Relaxed structures: HfSi3 on amorphous HfO2

The learned potential PET-MAD made the oxide and the electrode by melting and quenching. DFT then relaxed the atoms toward forces of 0.1 eV/Å.

A periodic stack of oxide and electrode (Hf61O84Si56), relaxed in r2SCAN:
201
Lattice="10.5 0 0 0 10.5 0 0 0 27.3401" pbc="T T T"
O 8.932 3.19 0.131
Hf 4.052 5.916 0.104
Hf 5.529 0.279 0.32
O 7.134 9.394 0.819
O 1.329 2.313 0.87
Hf 7.078 7.249 0.97
O 0.323 7.902 1.143
O 5.679 5.914 1.498
O 9.153 0.915 1.561
O 3.54 4.452 1.577
O 0.716 4.787 1.55
O 3.238 7.016 1.653
O 1.982 10.082 1.675
O 4.724 9.627 1.768
Hf 10.492 9.808 1.916
O 6.152 1.289 2.061
O 8.729 6.639 2.224
Hf 2.082 3.4 2.44
Hf 0.183 6.404 2.551
Hf 3.209 8.821 2.74
O 6.713 7.884 2.884
Hf 6.937 9.869 2.925
Hf 4.437 5.634 3.061
O 8.991 9.109 3.171
Hf 9.265 2.069 3.292
O 3.075 1.908 3.453
O 0.179 0.471 3.631
Hf 5.082 1.917 3.623
O 5.453 3.942 3.611
O 1.322 7.814 3.572
O 0.525 3.143 3.722
O 2.647 4.901 3.994
O 4.353 7.448 4.019
O 7.979 0.815 4.128
O 8.216 3.593 4.069
Hf 8.277 7.338 4.225
O 5.365 10.492 4.215
O 9.863 5.823 4.362
O 2.57 9.81 4.537
Hf 1.579 1.158 4.96
O 6.722 6.229 4.97
O 7.358 9.072 5.142
Hf 6.606 4.134 5.391
Hf 9.25 10.224 5.401
O 9.986 1.938 5.51
O 5.886 2.169 5.524
Hf 9.797 4.052 5.509
O 9.854 8.236 5.488
Hf 1.418 8.394 5.519
Hf 5.028 7.214 5.923
O 2.562 2.745 6.03
Hf 2.75 4.888 6.006
O 4.762 5.064 6.043
Hf 6.115 0.036 6.125
O 2.843 6.969 6.101
O 0.736 10.246 6.185
O 8.2 4.319 6.564
O 4.965 9.025 6.608
O 0.801 4.835 6.708
O 8.031 0.264 6.964
Si 3.242 1.82 7.374
Si 6.872 7.086 8.32
Si 4.657 3.032 8.759
Hf 0.918 5.021 8.79
Si 5.409 0.565 8.938
Si 1.397 7.775 8.943
Hf 8.136 0.535 8.974
Si 3.486 5.215 8.971
Si 6.929 3.191 9.101
Si 1.768 2.282 9.242
Si 9.924 2.677 9.175
Si 10.18 9.369 9.222
Si 5.157 6.566 9.808
Si 7.322 5.325 9.963
Si 8.173 8.261 9.986
Si 3.12 9.14 9.987
Si 10.207 6.794 10.501
Si 2.479 3.953 10.92
Hf 5.83 9.15 10.927
Hf 3.646 1.297 10.96
Si 6.484 1.615 11.043
Si 9 1.827 11.32
Hf 5.184 4.137 11.367
Hf 2.736 6.731 11.352
Si 10.178 10.249 11.353
Hf 10.335 4.224 11.48
Si 1.025 1.656 11.648
Si 2.174 9.556 12.104
Si 5.354 6.738 12.207
Hf 8.044 6.475 12.291
Si 7.874 3.764 12.401
Si 0.292 6.968 12.764
Si 4.376 10.153 13.045
Si 4.486 2.235 13.322
Si 7.184 1.058 13.368
Si 1.634 3.741 13.472
Si 7.119 8.896 13.592
Si 0.076 9.837 13.66
Si 3.328 5.485 13.769
Hf 9.689 2.11 14.037
Si 9.666 4.832 14.01
Hf 2.245 1.088 14.185
Hf 6.366 3.609 14.533
Hf 2.296 8.123 14.475
Si 5.069 8.098 14.637
Si 6.807 6.381 14.855
Hf 9.448 7.643 14.938
Si 8.448 10.304 15.115
Hf 5.323 0.346 15.518
Si 1.538 5.647 15.475
Si 3.985 2.75 15.777
Si 1.335 2.85 15.927
Si 7.972 2.304 16.117
Hf 4.366 5.686 16.302
Si 2.55 10.288 16.439
Hf 9.865 4.581 16.666
Si 0.573 8.725 16.693
Si 7.073 4.875 16.755
Hf 10.295 0.861 16.872
Si 5.623 8.513 16.906
Si 3.166 7.989 17.126
Si 7.493 0.117 17.375
Si 9.401 7.144 17.823
Hf 5.834 2.448 17.863
Si 1.88 5.389 17.86
Si 4.302 10.241 18.018
Si 3.336 3.472 18.06
Si 8.583 2.307 18.411
Si 0.99 2.95 18.381
Si 7.428 8.42 18.367
Si 5.831 5.176 18.743
Si 8.237 4.794 18.897
Si 0.262 8.711 19.071
Si 2.231 7.337 19.22
Hf 4.985 7.891 19.56
O 5.792 1.821 20.029
O 8.443 0.086 20.692
Hf 4.445 3.188 20.66
O 0.319 5.38 21.002
O 5.769 9.19 20.982
Hf 1.32 3.718 21.232
O 3.132 4.698 21.189
Hf 6.649 0.48 21.293
O 7.758 6.85 21.316
O 5.061 6.862 21.294
Hf 10.247 0.159 21.419
O 3.018 2.118 21.537
O 0.027 2.166 21.662
O 1.745 10.124 21.906
O 5.57 4.193 22.076
Hf 9.434 6.222 22.093
O 10.08 8.549 22.242
Hf 6.536 7.87 22.459
O 7.42 1.802 22.678
Hf 4.165 5.72 22.66
O 8.902 4.305 22.751
O 5.147 0.695 22.879
Hf 3.201 0.642 22.999
Hf 1.531 8.364 22.955
O 2.432 6.575 23.112
O 7.283 9.679 23.183
O 1.225 3.733 23.299
Hf 7.071 3.657 23.256
O 9.877 0.482 23.411
O 3.298 9.189 23.682
Hf 10.045 2.575 23.781
O 0.071 6.452 23.821
O 8.148 7.273 23.815
O 5.184 7.189 23.872
O 3.641 4.521 24.234
Hf 9.17 9.093 24.211
Hf 6.716 0.802 24.517
Hf 1.631 5.291 24.643
O 0.748 8.951 24.646
O 5.741 2.686 24.689
O 2.784 1.446 24.799
O 7.293 4.902 24.821
O 8.261 2.455 24.915
O 10.145 4.263 25.159
Hf 8.999 6.098 25.344
Hf 4.24 8.391 25.359
O 8.28 10.369 25.486
Hf 3.947 3.035 25.608
O 5.407 10.073 25.642
O 0.277 1.891 25.864
O 2.822 6.852 25.915
O 9.372 7.987 25.988
O 2.282 4.075 26.295
O 0.463 6.03 26.436
Hf 7.144 3.762 26.458
O 2.67 9.373 26.457
Hf 0.913 8.067 26.56
Hf 1.957 0.75 26.845
Hf 9.039 1.163 26.849
O 6.894 1.6 26.807
O 5.169 4.24 26.763
O 5.334 7.412 26.823
Hf 0.349 3.856 27.08
O 7.907 5.713 27.071
O 3.882 1.501 27.177
O 0.122 10.171 27.168

A periodic stack of oxide and electrode (Hf61O84Si56), relaxed in r2SCAN:
201
Lattice="10.5 0 0 0 10.5 0 0 0 26.9184" pbc="T T T"
O 0.374 0.667 0.006
O 6.552 8.558 0.121
Hf 5.136 2.885 0.157
O 9.064 7.68 0.243
O 4.296 1.002 0.429
Hf 7.322 10.406 0.43
O 6.902 1.818 0.785
O 0.691 5.492 0.824
Hf 2.204 7.151 0.999
O 3.576 8.752 0.986
O 3.5 3.188 1.426
O 8.993 10.137 1.542
O 6.641 6.417 1.69
Hf 5.27 7.999 1.718
O 2.006 0.681 1.762
O 9.236 2.855 1.812
O 3.895 6.309 1.8
O 5.769 3.747 1.95
Hf 10.482 1.136 1.97
O 6.158 9.871 2.116
Hf 9.601 8.127 2.223
O 1.136 8.296 2.272
Hf 3.807 1.289 2.419
Hf 10.414 4.508 2.558
O 9.145 6.121 2.551
Hf 7.269 2.605 2.746
Hf 3.844 4.551 2.852
O 1.872 5.183 3.114
O 0.767 2.676 3.192
O 7.973 8.253 3.352
O 5.656 1.386 3.618
Hf 7.272 6.224 3.631
O 3.393 10.244 3.683
O 0.059 10.456 3.664
O 7.937 4.194 3.819
O 5.591 7.772 3.811
O 8.184 1.127 3.978
O 3.332 2.601 3.975
Hf 6.912 10.007 4.039
O 5.296 5.072 4.223
Hf 1.624 9.297 4.306
O 0.099 7.646 4.388
O 2.814 7.502 4.478
O 0.018 4.75 4.707
Hf 1.491 3.002 5.038
Hf 1.463 6.141 5.105
Hf 4.001 0.848 5.411
O 8.302 6.323 5.432
Hf 9.635 0.602 5.528
Hf 4.473 8.084 5.493
O 8.358 9.478 5.528
O 5.525 9.908 5.495
O 1.802 1.075 5.558
O 2.714 4.626 5.635
O 9.921 2.591 5.726
Hf 8.671 4.249 5.872
O 3.001 9.455 5.992
Hf 4.93 4.584 6.142
Hf 9.458 7.878 6.11
O 0.412 9.514 6.092
O 6.806 4.039 6.338
O 4.392 2.567 6.433
O 4.822 6.531 6.574
O 0.658 6.815 6.841
Hf 1.866 10.286 7.555
Si 7.802 0.815 7.776
Si 1.435 2.618 8.334
Hf 3.974 2.012 8.352
Si 10.104 1.094 8.529
Si 9.476 4.793 8.52
Si 8.234 7.378 8.698
Si 4.478 9.964 8.749
Si 6.939 9.411 8.854
Hf 0.405 7.097 8.956
Si 6.419 2.129 9.073
Si 3.006 8.1 9.083
Si 6.646 5.792 9.328
Si 0.334 9.654 9.738
Si 4.121 4.24 9.909
Si 4.513 6.586 9.97
Si 7.821 3.667 10.091
Si 2.305 2.035 10.501
Hf 10.41 3.348 10.459
Hf 8.326 0.831 10.554
Si 8.837 8.678 10.705
Si 5.77 9.833 11.032
Hf 2.908 9.99 11.157
Hf 8.561 6.077 11.264
Si 0.917 6.018 11.395
Si 6.28 7.513 11.422
Si 0.532 0.713 11.544
Hf 5.053 1.871 11.534
Si 2.464 4.11 11.565
Si 5.847 4.624 11.618
Si 2.481 7.606 12.496
Si 4.57 6.449 12.647
Si 7.168 0.451 12.884
Hf 7.642 3.185 12.884
Si 10.347 4.481 12.943
Si 9.979 2.084 13.055
Si 9.503 7.558 13.384
Si 1.231 9.505 13.458
Si 3.476 0.779 13.622
Si 4.886 3.759 13.82
Hf 2.466 5.096 14.045
Si 8.382 5.482 14.02
Si 7.872 9.048 14.045
Hf 5.178 9.116 14.014
Si 5.697 1.617 14.393
Si 2.239 7.758 14.887
Si 5.092 6.107 14.955
Si 2.269 2.383 15.063
Si 0.262 0.91 15.297
Hf 10.111 3.611 15.35
Hf 8.024 0.959 15.53
Hf 10.152 8.817 15.694
Hf 6.806 4.003 15.77
Si 0.778 6.09 15.958
Hf 2.665 10.166 16.033
Si 6.927 8.985 16.13
Si 4.495 8.1 16.403
Si 3.308 5.891 16.643
Si 8.961 5.779 16.703
Si 2.967 2.313 17.353
Si 4.626 4.004 17.502
Si 9.901 0.927 17.581
Si 6.273 1.798 17.611
Si 0.737 2.934 17.666
Si 6.88 5.558 17.938
Si 1.358 8.811 18.017
Si 4.243 0.455 18.12
Si 6.305 7.793 18.118
Hf 8.465 3.194 18.24
Si 1.679 6.534 18.232
Hf 7.685 10.066 18.374
Si 10.434 5.003 18.62
Hf 9.014 7.148 19.202
Si 10.195 9.736 19.265
Si 5.813 3.781 19.537
O 8.951 2.597 20.228
O 6.856 10.114 20.324
O 1.62 2.061 20.41
O 5.206 2.287 20.548
Hf 3.341 1.246 20.612
Hf 7.266 1.545 20.801
O 7.923 6.501 20.885
O 0.246 10.35 20.86
O 5.345 4.615 21.042
Hf 8.477 4.543 21.135
O 2.626 5.654 21.145
O 10.358 7.169 21.085
Hf 10.476 1.915 21.447
O 3.592 9.963 21.384
O 5.59 7.464 21.534
O 10.392 4.076 21.616
Hf 5.459 9.474 21.574
Hf 4.304 6.021 22.049
Hf 0.962 5.752 22.084
O 7.315 3.258 22.247
Hf 0.117 8.849 22.197
O 8.651 0.892 22.309
O 5.975 0.891 22.454
O 3.441 2.065 22.598
Hf 5.211 3.016 22.572
O 1.676 7.693 22.741
Hf 7.365 7.063 22.805
O 8.596 5.376 23.103
O 8.92 8.377 23.106
O 0.739 1.948 23.258
O 3.9 4.41 23.35
O 6.3 8.975 23.371
O 6.094 5.543 23.626
O 1.4 4.824 23.863
O 4.006 7.087 23.9
Hf 7.338 0.908 24.026
Hf 2.366 2.943 24.19
O 0.462 9.6 24.177
O 6.116 2.602 24.414
Hf 7.644 4.108 24.452
O 8.686 2.362 24.664
Hf 2.173 7.897 24.692
O 0.21 6.936 24.818
O 7.589 7.445 24.967
Hf 10.478 1.234 25.067
O 2.204 1.171 25.22
Hf 4.453 5.421 25.152
Hf 9.45 8.434 25.213
Hf 5.462 8.682 25.198
O 3.571 9.313 25.237
O 6.209 0.056 25.523
O 8.721 10.39 25.454
O 0.65 3.161 25.614
O 3.731 3.589 25.715
Hf 0.389 5.117 25.769
O 8.816 5.06 25.898
O 2.568 6.254 25.967
O 6.268 4.573 26.105
O 5.264 6.875 26.267
O 1.395 8.598 26.517
Hf 7.349 6.412 26.731
Hf 2.457 10.432 26.778

A periodic stack of oxide and electrode (Hf61O84Si56), relaxed in r2SCAN:
201
Lattice="10.5 0 0 0 10.5 0 0 0 27.0537" pbc="T T T"
Hf 3.094 6.821 0.001
Hf 2.634 9.906 0.033
O 0.836 0.338 0.137
O 5.78 0.622 0.197
Hf 0.916 4.38 0.335
Hf 6.253 9.165 0.581
O 7.362 4.905 0.923
O 9.737 6.547 0.86
O 7.767 2.075 1.161
Hf 9.813 1.118 1.315
O 4.558 2.695 1.302
O 9.969 3.362 1.267
O 1.669 6.115 1.31
O 7.144 7.496 1.417
O 3.285 0.463 1.709
O 4.225 6.163 1.659
O 2.427 8.639 1.713
O 2.203 3.885 1.948
Hf 0.457 7.796 1.882
O 9.864 9.623 1.994
Hf 6.014 1.464 2.157
O 7.045 10.208 2.217
Hf 8.261 3.893 2.295
O 5.008 8.716 2.266
O 0.995 1.474 2.451
Hf 2.983 2.255 2.709
Hf 5.755 6.907 2.793
Hf 2.722 5.532 3.134
Hf 3.506 9.594 3.249
O 9.125 1.248 3.404
O 6.909 2.783 3.487
O 6.854 5.311 3.539
O 9.481 4.858 3.629
O 1.513 7.109 3.598
O 9.603 7.7 3.601
Hf 8.363 9.463 3.564
O 4.649 0.889 3.711
O 4.113 3.794 4.017
O 7.117 7.888 4.113
Hf 0.538 0.875 4.304
O 4.304 6.557 4.324
O 1.763 9.686 4.314
O 2.232 1.956 4.582
O 1.655 4.602 4.643
Hf 8.38 6.319 4.603
O 7.141 0.121 4.852
O 9.838 9.815 4.994
Hf 6.087 4.177 5.121
Hf 0.62 8.102 5.213
O 4.424 9.163 5.178
Hf 8.178 1.864 5.261
O 10.203 2.263 5.591
O 8.193 3.945 5.558
Hf 10.388 4.334 5.721
Hf 5.337 0.455 5.751
Hf 2.99 3.429 5.796
O 10.004 6.378 5.845
O 6.219 2.335 5.907
O 6.931 6.064 6.193
Hf 4.185 7.424 6.173
O 2.315 7.576 6.215
O 3.768 1.628 6.507
O 4.551 4.69 6.457
O 1.512 4.122 7.037
Si 8.138 0.333 7.779
Si 9.863 9.153 7.782
Si 7.14 5.857 7.905
Si 5.738 9.928 8.288
Hf 3.617 1.36 8.481
Hf 4.799 4.611 8.531
Si 9.155 4.323 8.559
Si 1.249 10.007 8.902
Hf 1.658 4.39 9.025
Si 8.803 7.415 8.96
Si 3.33 6.64 9.191
Si 3.445 9.191 9.345
Si 8.31 2.045 9.373
Si 1.103 1.783 9.534
Si 5.896 2.202 9.528
Hf 5.744 7.7 9.809
Si 9.8 5.835 10.483
Si 3.639 3.152 10.595
Hf 9.674 10.392 10.562
Si 6.141 4.153 10.759
Si 1.616 6.719 10.831
Si 7.003 9.986 10.837
Hf 4.574 0.287 11.122
Hf 9.939 3.179 11.123
Si 8.172 7.969 11.121
Si 1.629 9.121 11.221
Hf 4.285 5.747 11.739
Si 1.352 1.24 11.862
Hf 7.222 1.895 11.937
Si 4.033 8.323 12.2
Hf 7.644 5.505 12.353
Si 1.621 5.21 12.719
Si 3.755 2.227 12.791
Si 9.695 1.341 13.006
Si 0.172 9.597 13.219
Si 5.785 3.715 13.325
Hf 8.058 9.646 13.504
Si 5.887 7.33 13.567
Hf 2.735 10.205 13.627
Si 1.335 7.34 13.804
Si 9.031 3.583 13.851
Si 5.398 9.644 13.875
Hf 1.382 2.762 13.989
Si 3.505 4.42 13.991
Si 8.146 7.084 14.364
Si 7.703 1.729 14.645
Hf 3.641 7.51 15.191
Hf 6.145 5.42 15.405
Si 3.476 1.662 15.626
Si 5.694 2.645 15.565
Hf 10.259 8.397 15.627
Si 10.397 4.13 15.772
Si 1.229 6.07 15.785
Si 4.349 9.948 15.975
Si 8.487 0.082 16.131
Si 3.446 5.05 16.322
Si 8.606 6.273 16.439
Hf 6.558 8.41 16.352
Si 1.334 2.404 16.754
Si 0.263 0.304 16.937
Si 2.167 9.293 17.023
Si 5.885 3.734 17.584
Si 4.723 6.668 17.636
Si 9.598 4.499 17.935
Si 0.984 7.431 17.854
Si 3.385 0.723 18.091
Si 5.639 10.368 18.242
Si 9.069 7.815 18.255
Si 7.771 0.883 18.36
Hf 3.325 3.423 18.463
Hf 7.103 5.88 18.589
Si 1.182 5.275 18.802
Si 7.912 3.206 18.913
Si 9.692 10.01 18.889
Si 5.753 8.26 19.151
O 3.905 3.881 20.338
O 0.176 9.731 20.255
O 0.882 5.794 20.433
O 6.538 5.796 20.638
O 0.974 2.279 20.977
O 2.917 7.597 21.024
Hf 4.182 5.96 21.066
O 6.174 2.427 21.24
Hf 0.589 7.762 21.252
Hf 4.255 9.155 21.508
Hf 0.846 4.105 21.607
Hf 7.434 4.131 21.559
O 9.112 7.72 21.569
O 3.171 0.317 21.747
Hf 7.157 7.601 21.749
O 6.275 9.729 21.668
Hf 0.441 0.562 21.866
O 9.415 4.526 21.865
O 9.018 0.794 22.143
Hf 4.36 2.986 22.174
O 2.795 4.894 22.306
O 5.073 7.2 22.422
Hf 7.014 0.997 22.495
O 5.445 4.547 22.569
O 1.042 9.135 22.651
O 7.634 5.782 23.049
O 0.682 6.641 23.126
O 5.046 1.425 23.299
O 7.513 3.02 23.345
O 1.401 1.328 23.549
O 0.628 4.016 23.603
O 6.985 8.309 23.643
O 4.196 9.249 23.586
Hf 3.298 0.506 23.863
Hf 9.597 5.501 23.899
O 3.557 3.326 24.251
Hf 6.53 4.474 24.445
Hf 2.287 4.992 24.395
O 7.307 0.43 24.457
Hf 5.185 7.73 24.56
Hf 0.918 8.19 24.616
O 10.099 9.907 24.738
O 2.864 6.979 24.82
O 9.428 7.398 24.99
Hf 8.268 9.157 24.972
O 2.073 9.855 25.073
O 5.296 5.859 25.153
Hf 0.555 1.176 25.395
O 8.245 4.981 25.416
O 0.598 5.392 25.615
O 5.951 3.021 25.801
O 3.546 1.031 25.919
O 6.825 7.929 26.023
Hf 7.318 1.494 26.202
O 9.349 1.798 26.168
O 1.62 2.8 26.32
Hf 3.938 2.919 26.362
O 3.052 4.853 26.439
O 4.342 8.519 26.576
O 1.405 8.094 26.697
O 8.046 10.025 26.798
Hf 8.078 6.399 26.953

A periodic stack of oxide and electrode (Hf61O84Si56), relaxed in r2SCAN:
201
Lattice="10.5 0 0 0 10.5 0 0 0 27.029" pbc="T T T"
O 8.952 8.621 0.023
O 4.752 0.729 0.116
Hf 5.464 4.687 0.09
Hf 3.175 2.302 0.328
Hf 3.363 7.437 0.335
Hf 7.25 7.429 0.489
O 1.21 1.726 0.643
O 7.131 10.494 0.932
O 8.952 3.18 0.975
O 9.075 6.346 0.972
O 5.339 8.091 1.084
O 1.537 6.768 1.151
O 3.054 9.207 1.315
Hf 7.091 2.081 1.516
O 5.174 3.133 1.5
O 6.668 5.628 1.562
O 4.035 5.888 1.613
O 0.559 9.784 1.625
Hf 4.997 10.072 1.742
O 2.691 3.649 1.893
Hf 9.036 9.742 1.883
O 3.334 1.114 2.199
Hf 8.726 4.82 2.189
O 7.668 8.238 2.381
Hf 2.054 5.532 2.641
O 8.606 0.93 2.796
O 0.127 4.417 2.806
O 5.802 1.135 2.966
O 7.51 3.363 2.976
Hf 2.033 10.273 2.981
Hf 5.46 5.908 3.246
Hf 4.014 2.786 3.314
O 4.354 9.604 3.709
O 0.947 1.227 3.837
O 9.574 9.077 3.83
O 7.721 5.707 3.933
O 3.546 6.34 4.068
O 5.364 4.168 4.17
O 1.078 6.526 4.171
Hf 0.531 3.126 4.29
O 2.438 3.984 4.355
Hf 7.756 7.88 4.369
O 5.777 7.403 4.569
O 2.037 9.052 4.646
Hf 8.764 0.627 4.816
O 3.908 1.653 4.912
O 9.199 2.662 4.914
O 7.213 9.745 4.891
Hf 7.297 3.647 5.001
Hf 5.43 0.443 5.072
Hf 3.906 8.164 5.183
O 6.988 1.723 5.359
Hf 0.229 8.534 5.482
Hf 2.12 5.592 5.684
O 0.28 4.527 5.811
O 8.957 7.398 5.875
O 10.013 10.24 6.093
O 4.761 9.496 6.434
O 7.935 4.482 6.707
O 0.76 6.941 6.727
O 3.186 7.054 6.732
Hf 9.533 5.712 6.938
Si 4.845 4.134 7.56
Si 2.266 3.837 7.92
Si 5.697 1.988 7.969
Si 3.183 1.626 8.425
Si 2.044 9.909 8.392
Hf 1.819 7.058 8.519
Hf 4.963 9.963 8.494
Si 0.053 3.973 8.742
Si 7.667 9.685 8.666
Hf 7.779 3.878 8.883
Si 8.409 1.354 9.049
Si 0.19 0.567 9.23
Si 9.802 8.621 9.204
Si 8.197 6.501 9.33
Si 5.663 5.326 9.42
Si 6.02 7.654 9.486
Si 3.296 4.875 9.705
Si 3.16 8.742 10.119
Si 4.97 1.622 10.285
Si 0.606 5.172 10.671
Si 6.799 0.034 10.765
Hf 2.339 0.91 10.898
Hf 10.063 2.558 11.034
Si 8.709 5.059 11.219
Si 0.165 7.487 11.244
Si 7.337 2.364 11.315
Hf 8.087 8.271 11.371
Si 10.147 10.247 11.492
Si 5.486 6.605 11.596
Si 2.129 3.598 11.688
Hf 2.671 6.574 11.735
Hf 4.888 3.869 11.781
Si 1.785 9.13 12.221
Hf 4.704 9.149 12.198
Si 4.349 1.365 12.748
Hf 8.182 0.394 13.236
Si 8.121 6.272 13.155
Si 10.477 1.972 13.547
Hf 0.111 4.735 13.458
Si 2.216 1.16 13.72
Si 3.014 4.643 13.732
Si 6.846 8.367 13.836
Si 6.501 3.522 13.93
Hf 10.409 7.901 13.928
Hf 5.438 5.974 14.166
Si 5.634 0.199 14.319
Si 2.47 9.473 14.428
Si 2.516 6.879 14.534
Si 8.625 2.986 14.605
Si 10.435 10.387 14.849
Hf 4.169 2.63 15.111
Si 1.561 3.123 15.096
Si 8.089 9.482 15.529
Hf 8.319 5.536 15.627
Hf 4.598 8.389 15.714
Si 0.536 5.923 15.964
Si 5.902 4.108 16.362
Hf 3.34 5.239 16.474
Si 5.128 0.608 16.621
Si 9.477 7.928 16.63
Hf 1.579 8.515 16.7
Si 0.289 0.837 16.937
Si 8.058 3.183 16.891
Si 5.919 6.407 16.92
Si 2.078 2.577 17.379
Si 6.97 9.983 17.572
Si 8.683 1.187 17.914
Si 9.491 4.853 17.891
Si 3.918 9.715 18.1
Si 8.052 6.77 18.195
Si 3.624 7.305 18.228
Si 1.459 6.316 18.256
Si 1.954 0.509 18.569
Si 0.996 4.096 18.907
O 9.023 1.524 19.531
Hf 5.836 8.123 19.456
O 0.169 9.078 20.255
Hf 0.068 0.423 20.651
O 5.802 6.41 20.786
O 7.365 3.942 20.878
Hf 7.508 2.018 20.971
O 6.328 9.422 20.986
O 5.589 1.54 21.12
O 1.746 6.214 21.142
O 3.877 8.441 21.165
O 3.382 4.341 21.268
Hf 3.799 6.456 21.322
Hf 0.087 7.38 21.291
O 8.532 7.646 21.473
O 8.71 0.266 21.652
O 3.058 1.138 21.659
Hf 1.244 4.219 21.82
Hf 7.581 5.734 21.802
Hf 4.517 10.164 21.911
O 10.42 2.662 22.038
O 9.759 5.464 21.968
Hf 4.308 2.804 22.163
Hf 7.563 9.055 22.543
O 0.658 0.302 22.566
O 7.622 2.054 22.958
O 0.754 8.024 22.951
O 6.779 7.173 23.19
O 2.538 3.097 23.343
Hf 9.54 1.339 23.417
O 3.731 6.66 23.408
O 5.288 3.872 23.537
O 5.7 9.468 23.516
O 3.075 9.684 23.534
O 7.736 4.77 23.598
Hf 2.208 1.061 23.658
O 4.432 1.291 23.706
O 1.126 5.032 23.686
O 8.659 10.014 24.093
Hf 9.644 5.098 24.213
Hf 2.205 7.967 24.229
Hf 6.852 3.072 24.544
Hf 5.534 7.244 24.741
O 9.111 2.945 24.824
O 0.487 1.259 24.938
Hf 2.844 4.65 24.933
O 9.521 6.917 24.851
Hf 4.745 10.481 25.201
O 6.608 1.047 25.273
O 3.969 8.474 25.595
O 2.757 0.675 25.728
O 1.962 6.437 25.672
O 1.09 8.694 25.846
O 6.557 8.702 25.849
O 4.296 5.935 25.931
Hf 7.919 10.192 25.945
O 4.228 3.436 26.016
O 6.694 6.131 26.037
O 1.8 3.515 26.138
O 10.208 4.885 26.19
Hf 10.325 2.872 26.542
O 6.862 3.36 26.577
Hf 10.488 6.917 26.586
Hf 0.936 0.008 26.682
O 9.471 0.667 26.876
